Relaxed surfaces of Rb4Y2TaNaO8 (Cmce)

Miller indices refer to the conventional cell with roughly a = 6.9 Å, b = 11.7 Å, c = 12.8 Å. A slab's termination, or an adsorbate's site, needn't be the most stable one. Unless it was free, the lattice is the bulk crystal's, which may come from another functional.

A (001) slab (2 Na, 16 O, 8 Rb, 2 Ta and 4 Y atoms), relaxed in r2SCAN+rVV10:
32
Lattice="6.744 0 0 -3.2276 5.9216 0 0 0 28.7302" pbc="T T F"
Rb 0.164 3.785 8.159
Rb 3.523 5.795 8.532
O -1.444 4.74 10.021
O 3.23 1.964 10.097
O 0.248 2.058 10.087
O 1.721 4.538 10.087
Y 5.103 2.826 11.143
Y 0.143 5.83 11.143
Ta 1.771 2.831 11.176
Na 3.513 5.802 11.433
O 1.778 1.166 12.296
O 3.237 3.622 12.296
O 0.238 3.741 12.278
O 4.936 0.951 12.359
Rb -1.62 4.845 14.305
Rb 0.018 1.869 14.365
Rb 3.365 1.884 14.425
Rb 1.776 4.83 14.365
O 1.478 0.661 16.434
O -0.05 3.912 16.371
O 3.536 4.126 16.434
O 5.224 0.78 16.452
Na 1.755 2.841 17.297
Y 5.128 2.869 17.587
Y 0.117 5.786 17.587
Ta 3.529 5.792 17.554
O -0.037 1.578 18.644
O -1.756 4.925 18.633
O 2.006 5.018 18.643
O 3.542 1.779 18.709
Rb 1.765 2.834 20.198
Rb 5.15 0.824 20.572

A (001) slab (4 Na, 32 O, 16 Rb, 4 Ta and 8 Y atoms), relaxed in r2SCAN+rVV10 with the first 36 atoms held:
64
Lattice="6.744 0 0 -3.2276 5.9216 0 0 0 41.4262" pbc="T T F"
Rb -1.621 4.967 14.298
Rb 0.046 1.975 14.365
Rb 3.365 2.007 14.432
Rb 1.804 4.936 14.365
O 1.492 0.773 16.438
O 5.242 0.892 16.428
O -0.032 4.024 16.374
O 3.552 4.242 16.438
Ta 0 0 17.539
Y 3.372 0 17.539
Y -1.614 2.961 17.539
Na 1.758 2.961 17.539
O -0.035 1.68 18.64
O 2.025 5.149 18.64
O 3.548 1.898 18.704
O -1.725 5.029 18.65
Rb 0.151 3.915 20.646
Rb 1.712 0.986 20.713
Rb 3.47 3.946 20.713
Rb 5.137 0.954 20.78
O -1.438 4.859 22.722
O 3.261 2.069 22.776
O 0.266 2.188 22.786
O 1.723 4.641 22.786
Na 0 0 23.887
Y 3.372 0 23.887
Y -1.614 2.961 23.887
Ta 1.758 2.961 23.887
O 1.794 1.281 24.988
O 3.25 3.734 24.988
O 0.256 3.853 24.998
O 4.954 1.063 25.052
Rb -1.621 4.967 26.994
Rb 0.046 1.975 27.061
Rb 3.365 2.007 27.128
Rb 1.804 4.936 27.061
Rb 0.18 3.897 8.16
Rb -3.202 5.905 8.535
O -1.426 4.849 10.022
O 3.246 2.075 10.097
O 0.266 2.168 10.086
O 1.738 4.648 10.087
Y 3.388 0.016 11.147
Y 5.122 2.935 11.146
Ta 1.79 2.94 11.174
Na -3.217 5.911 11.43
O 1.795 1.274 12.295
O 3.255 3.732 12.294
O 0.255 3.851 12.279
O 4.953 1.061 12.363
O 1.497 0.771 29.132
O 5.241 0.89 29.147
O -0.033 4.022 29.064
O 3.554 4.235 29.131
Na 1.769 2.95 29.996
Y -1.598 2.977 30.279
Ta -3.196 5.901 30.252
Y 0.136 5.896 30.28
O -0.02 1.687 31.339
O -1.74 5.035 31.33
O 2.024 5.129 31.34
O 3.56 1.889 31.404
Rb 1.784 2.944 32.892
Rb 5.166 0.937 33.266
